Relaxed structures from a DFT study of BMe3 adsorbed on bare Ge(100), with buckled dimers (p(2×2))

They can include metastable forms and reference structures, such as a clean host or a free molecule. Learned potentials proposed many of the starting structures, and made any amorphous part.

A slab (BC3Ge56H25), relaxed in r2SCAN+rVV10 with the first 32 atoms held:
85
Lattice="11.3135 0 0 0 11.3135 0 0 0 31" pbc="T T F"
H 3.683 0.842 5.007
H 9.322 0.855 5
H 4.815 1.974 5.007
H 10.459 1.992 5
H 0.855 3.665 5
H 6.498 3.683 5.007
H 1.992 4.802 5
H 7.63 4.815 5.007
H 3.665 6.511 5
H 9.34 6.498 5.007
H 4.802 7.649 5
H 10.472 7.63 5.007
H 0.842 9.34 5.007
H 6.511 9.322 5
H 1.974 10.472 5.007
H 7.649 10.459 5
Ge 2.828 0 5.938
Ge 8.485 0 5.938
Ge 0 2.828 5.938
Ge 5.657 2.828 5.938
Ge 2.828 5.657 5.938
Ge 8.485 5.657 5.938
Ge 0 8.485 5.938
Ge 5.657 8.485 5.938
Ge 1.414 1.414 7.353
Ge 7.071 1.414 7.353
Ge 4.243 4.243 7.353
Ge 9.899 4.243 7.353
Ge 1.414 7.071 7.353
Ge 7.071 7.071 7.353
Ge 4.243 9.899 7.353
Ge 9.899 9.899 7.353
Ge 11.305 0.005 8.76
Ge 8.531 2.784 8.757
Ge 2.783 2.874 8.76
Ge 0.011 5.645 8.761
Ge 5.652 5.665 8.76
Ge 2.873 8.439 8.757
Ge 8.44 8.53 8.76
Ge 5.662 11.309 8.764
Ge 4.216 1.442 10.088
Ge 7.097 4.219 10.08
Ge 9.879 7.092 10.076
Ge 1.438 9.874 10.079
Ge 9.923 1.395 10.256
Ge 1.395 4.262 10.267
Ge 4.262 7.047 10.257
Ge 7.048 9.922 10.261
Ge 5.662 2.834 11.472
Ge 8.494 5.656 11.466
Ge 0.002 8.477 11.465
Ge 2.824 11.31 11.472
Ge 8.48 0.013 11.71
Ge 0.005 2.818 11.722
Ge 2.838 5.651 11.722
Ge 5.643 8.491 11.709
Ge 7.186 7.082 13.028
Ge 9.89 9.783 13.027
Ge 1.571 1.444 13.072
Ge 7.099 1.57 13.056
Ge 4.213 4.085 13.072
Ge 9.745 4.191 13.058
Ge 1.465 7.224 13.057
Ge 4.085 9.87 13.055
Ge 10.666 6.303 13.835
Ge 4.975 0.682 13.859
Ge 6.348 4.956 13.866
Ge 0.702 10.621 13.865
Ge 8.949 8.022 14.514
Ge 3.274 2.382 14.69
Ge 8.05 3.256 14.688
Ge 2.4 8.919 14.688
H 6.371 9.568 15.346
H 7.692 10.757 15.413
C 7.19 9.954 15.965
H 6.666 7.114 16.539
B 8.187 8.812 16.518
H 10.058 10.108 16.638
H 6.722 10.426 16.842
C 7.478 7.523 17.153
C 9.526 9.342 17.216
H 8.164 6.706 17.395
H 10.242 8.556 17.473
H 7.011 7.828 18.1
H 9.245 9.827 18.162

A slab (BC3Ge56H25), relaxed in r2SCAN+rVV10 with the first 32 atoms held:
85
Lattice="11.3135 0 0 0 11.3135 0 0 0 31" pbc="T T F"
H 3.683 0.842 5.007
H 9.322 0.855 5
H 4.815 1.974 5.007
H 10.459 1.992 5
H 0.855 3.665 5
H 6.498 3.683 5.007
H 1.992 4.802 5
H 7.63 4.815 5.007
H 3.665 6.511 5
H 9.34 6.498 5.007
H 4.802 7.649 5
H 10.472 7.63 5.007
H 0.842 9.34 5.007
H 6.511 9.322 5
H 1.974 10.472 5.007
H 7.649 10.459 5
Ge 2.828 0 5.938
Ge 8.485 0 5.938
Ge 0 2.828 5.938
Ge 5.657 2.828 5.938
Ge 2.828 5.657 5.938
Ge 8.485 5.657 5.938
Ge 0 8.485 5.938
Ge 5.657 8.485 5.938
Ge 1.414 1.414 7.353
Ge 7.071 1.414 7.353
Ge 4.243 4.243 7.353
Ge 9.899 4.243 7.353
Ge 1.414 7.071 7.353
Ge 7.071 7.071 7.353
Ge 4.243 9.899 7.353
Ge 9.899 9.899 7.353
Ge 11.307 0.008 8.76
Ge 8.527 2.783 8.758
Ge 2.783 2.874 8.759
Ge 0.005 5.653 8.763
Ge 5.647 5.663 8.76
Ge 2.874 8.439 8.757
Ge 8.44 8.531 8.761
Ge 5.669 11.303 8.761
Ge 4.223 1.437 10.075
Ge 7.091 4.216 10.082
Ge 9.873 7.099 10.088
Ge 1.439 9.873 10.079
Ge 9.916 1.39 10.256
Ge 1.391 4.265 10.26
Ge 4.265 7.05 10.258
Ge 7.05 9.919 10.267
Ge 5.652 2.823 11.472
Ge 8.48 5.652 11.468
Ge 0.003 8.491 11.476
Ge 2.839 11.309 11.458
Ge 11.298 2.833 11.706
Ge 2.821 5.669 11.713
Ge 5.661 8.475 11.721
Ge 8.493 11.308 11.723
Ge 1.53 1.418 13.012
Ge 4.223 4.126 13.043
Ge 7.118 1.567 13.059
Ge 9.742 4.215 13.051
Ge 7.227 7.097 13.067
Ge 1.443 7.227 13.06
Ge 9.865 9.742 13.076
Ge 4.087 9.848 13.056
Ge 5.005 0.646 13.836
Ge 6.357 4.962 13.862
Ge 10.63 6.338 13.859
Ge 0.688 10.614 13.868
Ge 3.276 2.353 14.518
Ge 8.058 3.265 14.684
Ge 8.927 8.035 14.69
Ge 2.393 8.916 14.691
H 0.499 3.563 15.33
H 1.685 4.882 15.459
C 1.259 4.015 15.979
H 1.044 1.11 16.39
B 2.358 2.97 16.526
H 4.059 4.458 16.804
H 0.722 4.408 16.855
C 1.776 1.577 17.062
H 2.538 0.83 17.303
C 3.596 3.607 17.315
H 4.386 2.892 17.564
H 1.231 1.777 17.996
H 3.219 3.998 18.271

A slab (BC3Ge56H25), relaxed in r2SCAN+rVV10 with the first 32 atoms held:
85
Lattice="11.3135 0 0 0 11.3135 0 0 0 31" pbc="T T F"
H 3.683 0.842 5.007
H 9.322 0.855 5
H 4.815 1.974 5.007
H 10.459 1.992 5
H 0.855 3.665 5
H 6.498 3.683 5.007
H 1.992 4.802 5
H 7.63 4.815 5.007
H 3.665 6.511 5
H 9.34 6.498 5.007
H 4.802 7.649 5
H 10.472 7.63 5.007
H 0.842 9.34 5.007
H 6.511 9.322 5
H 1.974 10.472 5.007
H 7.649 10.459 5
Ge 2.828 0 5.938
Ge 8.485 0 5.938
Ge 0 2.828 5.938
Ge 5.657 2.828 5.938
Ge 2.828 5.657 5.938
Ge 8.485 5.657 5.938
Ge 0 8.485 5.938
Ge 5.657 8.485 5.938
Ge 1.414 1.414 7.353
Ge 7.071 1.414 7.353
Ge 4.243 4.243 7.353
Ge 9.899 4.243 7.353
Ge 1.414 7.071 7.353
Ge 7.071 7.071 7.353
Ge 4.243 9.899 7.353
Ge 9.899 9.899 7.353
Ge 11.306 0.007 8.76
Ge 8.529 2.782 8.761
Ge 2.783 2.875 8.759
Ge 0.007 5.652 8.762
Ge 5.646 5.664 8.759
Ge 2.874 8.438 8.76
Ge 8.439 8.532 8.759
Ge 5.667 11.306 8.76
Ge 4.224 1.44 10.077
Ge 7.087 4.218 10.077
Ge 9.876 7.101 10.081
Ge 1.439 9.876 10.079
Ge 9.921 1.389 10.263
Ge 1.391 4.265 10.263
Ge 4.265 7.046 10.265
Ge 7.049 9.921 10.265
Ge 2.838 -0.001 11.457
Ge 5.654 2.828 11.476
Ge 8.478 5.656 11.453
Ge 0.004 8.49 11.473
Ge 11.312 2.828 11.718
Ge 2.825 5.657 11.724
Ge 5.659 8.48 11.722
Ge 8.489 11.309 11.725
Ge 1.566 1.429 13.035
Ge 9.737 4.221 13.032
Ge 7.111 1.565 13.063
Ge 4.204 4.092 13.07
Ge 7.226 7.094 13.058
Ge 1.444 7.227 13.058
Ge 9.864 9.739 13.074
Ge 4.09 9.861 13.056
Ge 4.976 0.678 13.839
Ge 6.349 4.957 13.843
Ge 10.623 6.347 13.849
Ge 0.691 10.615 13.852
Ge 3.267 2.359 14.647
Ge 8.055 3.277 14.667
Ge 8.92 8.036 14.69
Ge 2.391 8.921 14.679
H 0.765 4.336 15.134
H 11.062 1.916 15.618
C 0.906 4.465 16.213
H 1.655 5.242 16.382
H 0.803 0.89 16.631
C 0.273 1.847 16.576
H 11.258 4.835 16.602
B 1.19 3.081 16.922
H 10.808 1.794 17.351
C 2.165 3.016 18.15
H 3.037 3.665 18.051
H 2.495 2.01 18.418
H 1.604 3.402 19.014
